Relaxed crystal structures

Ce2WC2 (P42/mnm), relaxed in r2SCAN:
{"group": "P4_2/mnm", "cell": {"a": 5.656, "c": 10.497}, "sites": [["Ce", "8j", 0.1866, 0.1866, 0.3432], ["W", "4f", 0.1792, 0.1792, 0], ["C", "4c", 0, 0.5, 0], ["C", "4e", 0, 0, 0.1431]]}
